Relaxed point defects in AgInW2O8 (P2/c)

Each is one defect in a periodic cell, named by the atoms that it adds and removes. Nearby atoms may have rearranged, and its site needn't be the most stable one. Unless it was free, the lattice is the bulk crystal's, which may come from another functional.

Ag in place of one O atom (Ag9In8O63W16, charge +3), loosely relaxed in r2SCAN:
96
Lattice="0.1492 5.8404 -10.0766 -0.1492 5.8404 10.0766 10.2703 5.8404 -0.0025" pbc="T T T"
W 7.717 9.784 -8.854
O 8.886 10.886 -8.157
O 3.968 8.123 -7.833
O 6.554 9.352 -7.319
Ag 0.539 7.296 -6.35
In 5.362 10.76 -6.357
Ag 10.319 10.421 -6.341
W 3.187 8.102 -6.148
O 8.787 12.429 -5.692
O 3.994 6.584 -5.592
O 8.539 9.308 -5.37
O 4.003 9.455 -5.273
O 6.489 8.146 -4.797
O 1.901 8.223 -4.757
O 1.552 5.078 -4.51
O 6.361 10.988 -4.494
W 2.686 3.963 -3.763
W 7.623 9.778 -3.81
In 5.217 6.882 -3.708
W 2.663 9.816 -3.61
Ag 10.265 12.657 -3.612
O 8.773 10.881 -3.121
O 3.962 5.132 -3.04
O 3.95 10.974 -2.999
O 8.526 8.182 -2.872
O 8.562 14.052 -2.858
O 3.77 8.163 -2.783
O 6.484 9.321 -2.281
O 1.751 3.463 -2.223
O 1.713 9.368 -2.132
O 6.332 6.527 -1.95
O 6.344 12.392 -1.99
O 1.521 6.634 -1.891
In 5.163 4.713 -1.266
W 7.622 7.719 -1.307
Ag 10.285 10.585 -1.28
W 7.625 13.566 -1.3
W 2.683 7.716 -1.189
In 5.179 10.577 -1.248
Ag 10.24 16.439 -1.22
O 8.766 6.587 -0.647
O 8.773 12.457 -0.618
O 3.929 6.53 -0.513
O 3.948 12.398 -0.534
O 8.568 9.297 -0.35
O 3.722 3.547 -0.27
O 8.505 15.162 -0.327
O 3.777 9.362 -0.249
O 6.508 8.182 0.235
O 6.462 14.024 0.225
O 1.729 2.315 0.325
O 1.74 8.214 0.344
O 6.272 5.118 0.549
O 6.362 10.947 0.51
O 1.445 5.058 0.619
O 1.494 10.958 0.702
Ag 10.195 6.837 1.117
W 2.616 3.946 1.223
In 5.109 6.985 1.204
W 7.666 9.792 1.201
In 5.191 12.693 1.208
W 2.65 9.8 1.305
Ag 10.233 12.814 1.269
O 8.794 10.917 1.89
O 3.845 5.063 2.031
O 3.929 10.968 2.011
O 8.55 8.209 2.193
O 8.436 14.03 2.194
O 3.76 8.181 2.279
O 1.691 3.27 2.828
O 6.511 9.361 2.754
O 1.712 9.322 2.858
O 6.269 6.629 2.969
O 1.486 6.596 3.121
O 6.236 12.368 3.051
W 7.509 7.787 3.739
W 2.615 7.718 3.815
In 5.105 10.533 3.769
Ag 10.209 10.679 3.788
W 7.505 13.55 3.75
O 8.656 12.451 4.442
O 3.903 6.559 4.521
O 8.478 9.311 4.722
O 3.705 9.368 4.801
O 6.385 8.179 5.247
O 1.665 8.197 5.354
O 1.426 5.039 5.633
O 6.228 10.959 5.559
In 5.035 6.958 6.321
W 7.529 9.812 6.272
Ag 10.166 12.775 6.274
O 8.651 10.941 6.951
O 3.653 8.175 7.311
O 6.37 9.348 7.782
O 1.375 6.569 8.144
W 2.508 7.694 8.823

Ag in place of one O atom (Ag9In8O63W16, charge -1), loosely relaxed in r2SCAN:
96
Lattice="0.1492 5.8404 -10.0766 -0.1492 5.8404 10.0766 10.2703 5.8404 -0.0025" pbc="T T T"
W 7.73 9.77 -8.859
O 8.867 10.911 -8.201
O 3.856 8.055 -7.943
O 6.58 9.348 -7.323
Ag 10.353 10.408 -6.38
Ag 0.497 7.222 -6.345
W 2.985 7.993 -6.265
In 5.225 10.613 -6.314
O 4.039 6.575 -5.594
O 8.708 12.42 -5.615
O 8.612 9.328 -5.37
O 3.929 9.371 -5.17
O 6.576 8.16 -4.81
O 1.922 8.273 -4.582
O 6.389 10.959 -4.526
O 1.525 5.063 -4.431
W 2.707 3.966 -3.768
In 5.145 6.994 -3.766
W 7.675 9.791 -3.822
W 2.621 9.823 -3.651
Ag 0.069 6.886 -3.645
O 3.975 5.137 -3.054
O 8.8 10.912 -3.113
O 3.984 10.98 -3.021
O 8.562 8.208 -2.865
O 8.562 14.022 -2.864
O 3.828 8.229 -2.649
O 6.52 9.342 -2.288
O 1.764 3.474 -2.223
O 1.74 9.369 -2.087
O 6.343 6.561 -1.999
O 6.356 12.38 -1.994
O 1.526 6.635 -1.895
In 5.173 4.748 -1.296
W 7.617 7.735 -1.295
In 5.139 10.548 -1.279
Ag 10.282 10.56 -1.282
W 7.638 13.55 -1.301
W 2.68 7.725 -1.179
Ag 10.249 16.46 -1.225
O 8.786 6.616 -0.645
O 8.779 12.427 -0.619
O 3.945 6.525 -0.527
O 3.951 12.387 -0.541
O 3.794 3.535 -0.324
O 8.524 9.305 -0.312
O 8.531 15.13 -0.341
O 3.811 9.331 -0.201
O 6.469 8.147 0.247
O 6.488 13.984 0.23
O 1.72 2.417 0.264
O 1.747 8.198 0.38
O 6.331 5.107 0.491
O 6.305 10.934 0.494
O 1.454 5.15 0.576
O 1.524 10.903 0.622
Ag 0.055 1.013 1.141
W 2.613 4.007 1.183
In 5.091 6.899 1.232
W 7.587 9.778 1.235
In 5.151 12.709 1.212
W 2.661 9.778 1.313
Ag 10.223 12.786 1.283
O 8.724 10.899 1.923
O 3.978 5.112 1.962
O 3.923 10.96 2.01
O 8.43 8.187 2.203
O 8.499 14.06 2.194
O 3.753 8.144 2.286
O 6.416 9.375 2.782
O 1.853 3.611 2.855
O 1.718 9.311 2.861
O 6.221 6.563 3.024
O 6.276 12.388 3.019
O 1.454 6.603 3.136
W 7.451 7.742 3.748
W 7.548 13.551 3.749
Ag -0.043 4.704 3.763
W 2.611 7.706 3.818
In 5.064 10.625 3.803
O 8.704 12.442 4.427
O 3.881 6.543 4.534
O 8.445 9.299 4.714
O 3.701 9.365 4.78
O 6.344 8.179 5.275
O 1.661 8.201 5.351
O 6.249 10.96 5.565
O 1.373 5.109 5.668
In 5.03 6.899 6.321
W 7.518 9.8 6.264
Ag 10.159 12.789 6.299
O 8.66 10.913 6.955
O 3.665 8.164 7.283
O 6.38 9.337 7.789
O 1.374 6.611 8.155
W 2.538 7.727 8.818

Ag in place of one O atom (Ag9In8O63W16, charge -3), loosely relaxed in r2SCAN:
96
Lattice="0.1492 5.8404 -10.0766 -0.1492 5.8404 10.0766 10.2703 5.8404 -0.0025" pbc="T T T"
W 7.809 9.763 -8.846
O 8.896 10.946 -8.172
O 3.569 8.696 -7.658
O 6.606 9.292 -7.315
O 1.079 7.089 -6.765
Ag 0.176 4.788 -6.36
In 5.119 10.471 -6.389
W 2.05 8.486 -6.304
Ag 3.635 6.408 -6.148
O 8.833 12.317 -5.609
O 8.671 9.427 -5.317
O 3.584 9.526 -5.278
O 6.631 8.157 -4.793
O 1.781 5.089 -4.596
O 6.323 10.899 -4.587
O 1.551 8.487 -4.461
In 5.065 6.9 -3.987
W 2.783 3.885 -3.799
Ag 0.096 6.785 -3.789
W 7.654 9.83 -3.827
W 2.634 9.924 -3.589
O 8.738 10.981 -3.092
O 4.051 5.011 -3.042
O 4.052 10.99 -2.974
O 8.571 8.258 -2.858
O 3.834 8.228 -2.773
O 8.647 13.934 -2.799
O 1.769 3.458 -2.3
O 6.53 9.391 -2.252
O 6.317 6.609 -2.126
O 1.634 6.634 -2.03
O 1.82 9.413 -2.005
O 6.361 12.377 -2.009
W 7.584 7.729 -1.354
Ag 10.289 10.592 -1.351
In 5.288 4.766 -1.329
W 2.756 7.717 -1.254
In 5.181 10.631 -1.178
W 7.627 13.511 -1.226
Ag 0.052 10.621 -1.095
O 8.705 6.563 -0.706
O 4.048 6.552 -0.582
O 3.93 12.384 -0.566
O 8.794 12.402 -0.549
O 3.847 3.549 -0.368
O 8.605 9.245 -0.333
O 8.627 15.131 -0.285
O 3.848 9.315 -0.224
O 1.796 2.454 0.244
O 6.508 8.126 0.213
O 6.545 13.993 0.249
O 1.556 5.292 0.325
O 1.791 8.138 0.311
O 6.367 5.087 0.497
O 6.435 10.871 0.513
O 1.544 10.93 0.74
Ag 0.031 1.104 1.09
W 2.671 4.145 1.059
In 5.171 6.923 1.246
W 7.675 9.741 1.216
Ag 0.001 6.898 1.296
W 2.664 9.7 1.31
In 4.96 12.986 1.499
O 3.942 5.27 1.894
O 8.8 10.849 1.938
O 3.966 10.709 2.059
O 8.529 8.073 2.168
O 8.587 14.1 2.205
O 1.266 3.787 2.343
O 3.745 8.061 2.272
O 6.518 9.238 2.741
O 1.697 9.227 2.873
O 6.297 6.482 3.034
O 6.606 12.288 3.13
O 1.474 6.519 3.15
W 7.605 7.617 3.721
W 2.62 7.655 3.807
W 7.665 13.574 3.796
In 5.343 10.433 3.918
Ag 10.18 10.672 3.942
O 3.901 6.482 4.502
O 8.943 12.59 4.488
O 8.553 9.184 4.682
O 3.807 9.19 4.815
O 6.465 8.116 5.261
O 1.664 8.176 5.332
O 6.503 10.871 5.706
O 1.438 5.323 5.871
In 5.085 6.879 6.252
W 7.746 9.667 6.308
Ag -0.089 7.051 6.432
O 8.936 10.769 6.944
O 3.691 8.095 7.254
O 6.511 9.315 7.845
O 1.321 6.615 8.244
W 2.565 7.703 8.804

Ag in place of one O atom (Ag9In8O63W16, charge +2, atomic moments summing to 0.9 μB), loosely relaxed in r2SCAN:
96
Lattice="0.1492 5.8404 -10.0766 -0.1492 5.8404 10.0766 10.2703 5.8404 -0.0025" pbc="T T T"
W 7.711 9.777 -8.853
O 8.875 10.879 -8.16
O 3.923 8.094 -7.899
O 6.552 9.342 -7.322
Ag 10.316 10.351 -6.353
Ag 0.599 7.182 -6.285
In 5.311 10.707 -6.338
W 3.153 8.035 -6.208
O 8.802 12.44 -5.676
O 4.028 6.578 -5.585
O 8.547 9.288 -5.366
O 3.905 9.473 -5.283
O 6.492 8.146 -4.799
O 1.921 8.283 -4.685
O 1.547 5.078 -4.484
O 6.372 10.975 -4.506
W 2.692 3.967 -3.763
W 7.625 9.773 -3.811
In 5.197 6.908 -3.709
W 2.616 9.837 -3.641
Ag 10.281 12.682 -3.584
O 8.779 10.876 -3.127
O 3.97 5.137 -3.047
O 3.965 10.975 -3.032
O 8.536 8.175 -2.864
O 8.559 14.046 -2.857
O 3.809 8.199 -2.74
O 6.498 9.321 -2.279
O 1.753 3.477 -2.223
O 1.725 9.372 -2.116
O 6.344 6.524 -1.963
O 6.344 12.387 -1.995
O 1.552 6.635 -1.906
In 5.161 4.718 -1.271
W 7.628 7.708 -1.298
In 5.154 10.569 -1.28
Ag 10.28 10.585 -1.287
W 7.625 13.559 -1.301
W 2.701 7.728 -1.197
Ag 10.244 16.441 -1.214
O 8.773 6.587 -0.625
O 8.774 12.446 -0.625
O 3.949 6.539 -0.521
O 3.939 12.395 -0.54
O 3.745 3.541 -0.283
O 8.557 9.295 -0.346
O 8.509 15.147 -0.324
O 3.791 9.363 -0.233
O 6.503 8.161 0.241
O 6.468 14.005 0.228
O 1.721 2.37 0.319
O 1.751 8.213 0.345
O 6.293 5.114 0.531
O 6.339 10.932 0.494
O 1.475 5.118 0.571
O 1.502 10.951 0.684
W 2.615 3.992 1.22
Ag 10.23 6.858 1.159
In 5.108 6.957 1.223
W 7.638 9.784 1.201
In 5.176 12.687 1.201
W 2.653 9.798 1.302
Ag 10.235 12.81 1.266
O 8.767 10.913 1.883
O 3.899 5.1 1.987
O 3.926 10.964 2.017
O 8.524 8.205 2.194
O 8.445 14.021 2.201
O 3.759 8.174 2.281
O 1.745 3.439 2.817
O 6.488 9.353 2.756
O 1.714 9.317 2.854
O 6.27 6.597 2.996
O 6.241 12.363 3.037
O 1.475 6.6 3.123
W 7.509 7.768 3.739
W 7.507 13.537 3.749
Ag -0.054 4.79 3.771
W 2.613 7.717 3.814
In 5.102 10.546 3.777
O 8.653 12.428 4.435
O 3.898 6.56 4.517
O 8.464 9.314 4.719
O 3.705 9.368 4.796
O 6.382 8.172 5.255
O 1.663 8.206 5.351
O 6.23 10.964 5.566
O 1.378 5.117 5.679
In 5.026 6.944 6.317
W 7.522 9.809 6.27
Ag 10.155 12.792 6.289
O 8.65 10.927 6.959
O 3.651 8.176 7.306
O 6.368 9.342 7.785
O 1.361 6.602 8.17
W 2.514 7.717 8.833

Ag in place of one W atom (Ag9In8O64W15, charge -5), loosely relaxed in r2SCAN:
96
Lattice="0.1492 5.8404 -10.0766 -0.1492 5.8404 10.0766 10.2703 5.8404 -0.0025" pbc="T T T"
W 7.756 9.84 -8.856
O 8.898 11.002 -8.244
O 4.044 8.456 -7.971
O 1.8 5.504 -7.618
O 6.688 9.443 -7.262
Ag 2.242 7.254 -6.425
In 5.131 10.55 -6.379
Ag 10.343 10.639 -6.274
O 8.779 12.404 -5.676
O 4.195 6.395 -5.589
O 8.685 9.356 -5.316
O 4.016 9.389 -5.106
O 6.669 8.16 -4.766
O 6.425 10.949 -4.574
O 1.7 8.291 -4.49
O 1.559 5.068 -4.44
In 5.052 7.048 -3.907
W 2.726 3.961 -3.758
Ag 0.086 6.932 -3.764
W 2.676 9.667 -3.841
W 7.677 9.832 -3.802
O 8.828 10.962 -3.124
O 3.978 5.131 -3.048
O 3.995 11.005 -2.96
O 8.605 8.246 -2.813
O 8.552 14.013 -2.797
O 3.895 8.239 -2.663
O 1.758 3.495 -2.232
O 6.572 9.432 -2.24
O 6.347 6.629 -2.078
O 1.863 9.36 -2.075
O 6.35 12.421 -1.995
O 1.545 6.679 -1.843
Ag 10.271 16.469 -1.355
In 5.103 4.841 -1.26
W 7.606 7.747 -1.306
W 7.594 13.551 -1.251
Ag 0.063 4.792 -1.238
In 5.01 10.524 -1.225
W 2.647 7.858 -1.141
O 8.752 6.625 -0.626
O 8.746 12.437 -0.567
O 3.983 6.599 -0.536
O 3.997 12.454 -0.52
O 3.737 3.572 -0.377
O 8.561 9.316 -0.294
O 8.538 15.167 -0.319
O 3.847 9.272 -0.072
O 1.671 10.775 0.105
O 1.754 2.358 0.333
O 6.509 8.157 0.264
O 6.506 13.996 0.299
O 1.72 8.234 0.428
O 1.561 5.071 0.504
O 6.323 5.123 0.506
O 6.364 10.961 0.475
W 7.593 9.818 1.228
Ag 0.046 6.855 1.266
In 4.964 7.103 1.254
In 5.044 12.823 1.34
Ag 0.072 1.141 1.372
W 2.642 3.941 1.372
W 2.475 9.997 1.462
O 4.086 10.95 1.891
O 8.743 10.931 1.913
O 3.891 5.273 1.975
O 8.493 8.215 2.226
O 8.574 14.127 2.213
O 3.684 8.292 2.377
O 1.554 3.587 2.74
O 6.458 9.401 2.795
O 1.469 9.017 2.871
O 6.237 6.619 2.975
O 6.418 12.46 2.989
O 1.456 6.423 3.202
W 7.503 7.721 3.749
W 2.492 7.683 3.82
In 5.009 10.592 3.787
W 7.625 13.604 3.751
Ag 10.195 10.518 3.877
O 8.781 12.48 4.425
O 3.899 6.547 4.463
O 3.679 9.294 4.814
O 8.451 9.259 4.753
O 6.386 8.104 5.323
O 1.639 8.16 5.415
O 6.297 10.907 5.563
O 1.494 5.143 5.69
In 4.944 6.818 6.3
W 7.493 9.759 6.3
Ag -0.089 6.891 6.356
O 8.665 10.877 6.96
O 3.698 8.198 7.291
O 6.372 9.397 7.859
O 1.393 6.721 8.163
W 2.585 7.788 8.863

Ag in place of one W atom (Ag9In8O64W15, charge -4, atomic moments summing to 0.9 μB), loosely relaxed in r2SCAN:
96
Lattice="0.1492 5.8404 -10.0766 -0.1492 5.8404 10.0766 10.2703 5.8404 -0.0025" pbc="T T T"
W 7.742 9.817 -8.851
O 8.87 10.974 -8.203
O 3.994 8.388 -7.981
O 1.875 5.819 -7.775
O 6.666 9.397 -7.269
Ag 0.102 4.871 -6.316
In 5.166 10.534 -6.338
Ag 2.252 7.093 -6.232
O 8.824 12.432 -5.659
O 4.197 6.407 -5.581
O 8.688 9.348 -5.332
O 4.051 9.369 -5.073
O 6.672 8.152 -4.767
O 6.443 10.953 -4.554
O 1.577 5.081 -4.467
O 1.784 8.243 -4.504
In 5.061 7.067 -3.882
W 2.73 3.966 -3.762
W 2.703 9.684 -3.824
W 7.704 9.82 -3.805
Ag 0.082 6.972 -3.741
O 8.856 10.941 -3.118
O 3.972 5.147 -3.049
O 3.99 11.019 -2.976
O 8.598 8.228 -2.811
O 8.551 14.024 -2.799
O 3.916 8.257 -2.62
O 1.753 3.498 -2.256
O 6.574 9.424 -2.247
O 6.334 6.613 -2.069
O 1.851 9.36 -2.098
O 6.348 12.414 -1.986
O 1.54 6.691 -1.851
Ag 10.253 16.437 -1.453
In 5.093 4.825 -1.259
W 7.588 7.742 -1.304
In 5.045 10.547 -1.252
W 7.598 13.555 -1.253
Ag 0.078 4.778 -1.207
W 2.65 7.844 -1.132
O 8.726 6.624 -0.604
O 8.747 12.439 -0.571
O 3.979 6.617 -0.511
O 3.965 12.43 -0.509
O 3.735 3.561 -0.373
O 8.536 9.314 -0.295
O 8.524 15.169 -0.318
O 3.752 9.396 -0.108
O 1.418 10.722 0.225
O 1.73 2.372 0.304
O 6.465 8.16 0.254
O 6.498 13.99 0.294
O 1.743 8.212 0.446
O 1.582 5.05 0.528
O 6.303 5.12 0.524
O 6.333 10.958 0.488
Ag 0.036 6.826 1.239
W 7.573 9.805 1.227
Ag 0.028 1.077 1.262
In 5.016 6.989 1.288
In 5.052 12.809 1.332
W 2.625 3.888 1.413
W 2.51 9.995 1.403
O 4.066 10.943 1.934
O 8.719 10.919 1.915
O 3.886 5.217 2.033
O 8.479 8.196 2.21
O 8.565 14.103 2.206
O 3.715 8.259 2.328
O 1.511 3.532 2.758
O 6.452 9.376 2.799
O 1.599 9.232 2.892
O 6.255 6.582 3.026
O 6.406 12.433 3.007
O 1.449 6.556 3.138
W 2.566 7.713 3.806
W 7.526 7.725 3.755
In 5.046 10.593 3.797
Ag 10.204 10.564 3.839
W 7.626 13.586 3.751
O 8.787 12.469 4.426
O 3.888 6.553 4.48
O 8.442 9.276 4.745
O 3.714 9.303 4.813
O 6.392 8.113 5.325
O 1.647 8.195 5.362
O 1.504 5.117 5.645
O 6.279 10.929 5.571
In 4.969 6.842 6.309
Ag -0.06 6.909 6.336
W 7.479 9.768 6.293
O 8.647 10.893 6.946
O 3.692 8.201 7.284
O 6.363 9.391 7.85
O 1.389 6.716 8.162
W 2.581 7.79 8.864

Ag in place of one In atom (Ag9In7O64W16, charge -2), loosely relaxed in r2SCAN:
96
Lattice="0.1492 5.8404 -10.0766 -0.1492 5.8404 10.0766 10.2703 5.8404 -0.0025" pbc="T T T"
W 7.784 9.784 -8.872
O 8.907 10.929 -8.184
O 3.841 8.261 -7.724
O 6.648 9.375 -7.288
O 1.616 6.625 -6.969
Ag 0.102 4.759 -6.317
W 2.772 7.74 -6.284
In 5.229 10.562 -6.315
O 8.833 12.428 -5.617
O 4.032 6.563 -5.543
O 3.855 9.37 -5.282
O 8.615 9.359 -5.321
O 6.573 8.173 -4.766
O 1.807 8.232 -4.712
O 1.586 5.092 -4.473
O 6.376 10.959 -4.515
W 2.72 3.968 -3.774
In 5.204 6.923 -3.782
W 2.703 9.787 -3.752
W 7.661 9.809 -3.79
Ag 10.324 12.784 -3.781
O 3.999 10.942 -3.056
O 8.795 10.933 -3.092
O 4.003 5.12 -3.049
O 8.573 14.076 -2.852
O 3.828 8.152 -2.773
O 8.561 8.219 -2.827
O 1.766 3.517 -2.244
O 1.777 9.301 -2.195
O 6.514 9.363 -2.247
O 6.347 6.551 -1.995
O 6.35 12.403 -2.022
O 1.547 6.586 -1.945
W 7.63 7.715 -1.282
Ag 0.04 10.612 -1.294
W 7.608 13.581 -1.28
In 5.15 4.723 -1.249
W 2.684 7.704 -1.244
In 5.144 10.62 -1.24
Ag 10.279 10.599 -1.249
O 3.861 12.343 -0.676
O 8.765 6.569 -0.633
O 8.766 12.467 -0.597
O 3.963 6.542 -0.537
O 3.734 3.533 -0.276
O 3.779 9.338 -0.26
O 8.574 9.25 -0.301
O 8.612 15.192 -0.335
O 6.541 14.099 0.164
O 1.739 2.367 0.35
O 6.5 8.109 0.264
O 1.731 8.152 0.295
O 6.322 5.114 0.526
O 6.385 10.858 0.466
O 1.474 5.087 0.62
O 1.483 10.89 0.594
Ag -0.009 1.077 1.238
W 7.604 9.766 1.236
W 2.596 3.941 1.308
In 5.116 6.889 1.257
W 2.627 9.764 1.276
Ag 5.112 12.809 1.254
Ag 10.238 12.757 1.274
O 8.75 10.89 1.918
O 3.908 5.115 1.987
O 3.848 10.857 2.044
O 3.732 8.109 2.248
O 8.501 8.153 2.218
O 8.494 14.051 2.164
O 1.617 3.508 2.846
O 1.658 9.251 2.814
O 6.453 9.338 2.771
O 6.269 6.542 3.049
O 1.466 6.571 3.144
O 6.371 12.344 3.185
W 2.602 7.714 3.794
W 7.548 7.705 3.757
In 5.089 10.62 3.75
Ag 10.193 10.613 3.806
W 7.556 13.574 3.751
O 8.799 12.54 4.427
O 3.885 6.551 4.508
O 8.453 9.303 4.707
O 3.718 9.363 4.759
O 1.672 8.217 5.341
O 6.403 8.153 5.286
O 6.231 10.943 5.569
O 1.425 5.098 5.672
In 5.029 6.923 6.294
W 7.528 9.788 6.264
Ag 10.175 12.811 6.294
O 8.656 10.939 6.916
O 3.659 8.173 7.278
O 6.375 9.371 7.795
O 1.282 6.7 8.163
W 2.526 7.733 8.838

Ag in place of one In atom (Ag9In7O64W16, charge -1, atomic moments summing to 1 μB), loosely relaxed in r2SCAN:
96
Lattice="0.1492 5.8404 -10.0766 -0.1492 5.8404 10.0766 10.2703 5.8404 -0.0025" pbc="T T T"
W 7.773 9.79 -8.857
O 8.908 10.925 -8.179
O 3.853 8.234 -7.769
O 6.646 9.363 -7.28
O 1.617 6.622 -6.967
Ag 0.101 4.763 -6.309
W 2.774 7.727 -6.277
In 5.233 10.57 -6.315
O 4.043 6.561 -5.558
O 8.836 12.43 -5.623
O 8.622 9.349 -5.317
O 3.857 9.364 -5.294
O 6.579 8.165 -4.769
O 1.812 8.217 -4.722
O 1.586 5.09 -4.472
O 6.377 10.96 -4.514
W 2.718 3.967 -3.772
In 5.207 6.924 -3.776
W 2.704 9.786 -3.759
W 7.661 9.811 -3.792
Ag 10.322 12.781 -3.78
O 4.001 5.12 -3.051
O 3.989 10.946 -3.061
O 8.792 10.935 -3.093
O 3.824 8.156 -2.781
O 8.566 8.217 -2.824
O 8.568 14.067 -2.842
O 1.758 3.507 -2.244
O 1.773 9.303 -2.206
O 6.517 9.364 -2.248
O 6.352 6.555 -1.988
O 6.338 12.405 -2.007
O 1.546 6.588 -1.942
In 5.153 4.731 -1.251
W 7.632 7.721 -1.279
Ag 0.026 10.602 -1.275
Ag 10.279 10.608 -1.26
W 7.603 13.578 -1.279
W 2.682 7.707 -1.246
In 5.139 10.612 -1.247
O 8.772 6.586 -0.62
O 3.851 12.345 -0.648
O 8.76 12.466 -0.595
O 3.964 6.547 -0.538
O 3.737 3.525 -0.287
O 3.776 9.344 -0.259
O 8.563 9.277 -0.3
O 8.588 15.189 -0.329
O 6.53 14.083 0.194
O 1.729 2.369 0.333
O 6.499 8.134 0.265
O 1.73 8.16 0.293
O 6.318 5.116 0.534
O 6.364 10.899 0.49
O 1.47 5.086 0.613
O 1.472 10.885 0.587
W 7.601 9.779 1.238
Ag -0.008 1.081 1.251
W 2.61 3.952 1.279
In 5.117 6.906 1.256
W 2.624 9.77 1.276
Ag 5.11 12.776 1.277
Ag 10.235 12.764 1.261
O 8.759 10.889 1.93
O 3.914 5.11 1.976
O 3.853 10.876 2.04
O 3.73 8.122 2.248
O 8.5 8.169 2.217
O 8.502 14.051 2.18
O 1.657 3.502 2.841
O 1.662 9.263 2.815
O 6.454 9.345 2.77
O 6.271 6.548 3.048
O 1.461 6.578 3.133
O 6.381 12.341 3.171
W 2.599 7.714 3.792
W 7.55 7.709 3.757
In 5.089 10.604 3.763
Ag 10.213 10.598 3.774
W 7.572 13.57 3.76
O 8.808 12.519 4.442
O 3.882 6.55 4.502
O 8.46 9.307 4.713
O 3.713 9.357 4.764
O 1.666 8.21 5.339
O 6.409 8.157 5.289
O 1.412 5.076 5.644
O 6.239 10.946 5.573
In 5.028 6.927 6.29
W 7.531 9.789 6.27
Ag 10.175 12.819 6.296
O 8.669 10.927 6.933
O 3.653 8.165 7.283
O 6.375 9.369 7.801
O 1.282 6.679 8.14
W 2.512 7.727 8.83

W in place of one O atom (Ag8In8O63W17, charge +2, atomic moments summing to 1.9 μB), loosely relaxed in r2SCAN:
96
Lattice="0.1492 5.8404 -10.0766 -0.1492 5.8404 10.0766 10.2703 5.8404 -0.0025" pbc="T T T"
W 7.726 9.778 -8.848
Ag 1.05 6.553 -8.196
O 8.853 10.875 -8.131
O 3.835 8.201 -7.83
O 6.535 9.331 -7.332
Ag 0.115 4.772 -6.296
W 2.771 7.804 -6.263
In 5.165 10.533 -6.314
O 8.996 12.674 -5.765
O 3.76 6.444 -5.563
O 8.518 9.304 -5.366
O 3.698 9.351 -5.347
O 6.426 8.176 -4.806
O 1.586 8.372 -4.77
O 6.332 10.952 -4.545
O 1.538 5.003 -4.446
W 2.721 3.916 -3.771
In 5.156 6.87 -3.786
W 7.591 9.771 -3.798
W 2.626 9.838 -3.689
Ag 10.282 12.621 -3.645
O 8.734 10.907 -3.155
O 3.996 5.095 -3.075
O 3.983 10.922 -3.044
O 3.722 8.118 -2.874
O 8.52 8.193 -2.856
O 8.583 14.047 -2.834
O 6.483 9.342 -2.252
O 1.774 3.437 -2.229
O 1.741 9.33 -2.151
O 6.334 6.545 -1.996
O 6.348 12.383 -2.007
O 1.524 6.569 -1.922
Ag 0.02 4.727 -1.323
In 5.167 4.7 -1.293
W 2.684 7.682 -1.272
W 7.629 7.679 -1.279
W 7.623 13.553 -1.289
In 5.177 10.609 -1.232
Ag 10.255 16.474 -1.191
O 3.966 6.518 -0.601
O 8.78 6.583 -0.623
O 8.764 12.426 -0.624
O 3.968 12.393 -0.518
O 8.578 9.318 -0.35
O 3.75 3.542 -0.278
O 3.861 9.279 -0.28
O 8.525 15.128 -0.305
O 6.457 13.986 0.224
O 1.729 2.348 0.301
O 1.8 8.141 0.315
O 6.579 8.113 0.325
O 1.472 5.087 0.542
O 6.299 5.099 0.503
O 1.584 10.827 0.524
O 6.36 10.912 0.569
W 2.602 3.965 1.221
In 5.101 6.867 1.176
W 7.703 9.793 1.191
Ag 10.246 12.837 1.214
W 2.727 9.71 1.25
In 5.103 12.784 1.269
O 8.786 10.967 1.867
O 3.881 5.118 1.979
O 3.964 10.929 1.964
O 8.425 13.999 2.203
O 3.839 8.15 2.255
O 8.692 8.307 2.336
O 1.514 3.506 2.781
O 1.766 9.285 2.803
O 6.549 9.319 2.821
O 6.299 6.498 2.997
O 1.52 6.606 3.065
O 6.175 12.386 3.078
W 0.075 2.335 3.733
W 7.372 7.754 3.716
W 2.648 7.713 3.787
In 5.077 10.577 3.764
Ag 10.185 10.981 3.835
W 7.474 13.582 3.753
O 3.922 6.53 4.489
O 8.582 12.463 4.489
O 3.74 9.325 4.77
O 8.596 9.312 4.78
O 6.43 8.125 5.286
O 1.699 8.161 5.33
O 6.259 10.915 5.54
O 1.396 5.183 5.728
In 5.014 6.881 6.309
W 7.583 9.812 6.296
Ag 10.158 12.866 6.34
O 8.667 10.96 6.992
O 3.683 8.151 7.298
O 6.408 9.352 7.792
O 1.406 6.571 8.157
W 2.523 7.707 8.835
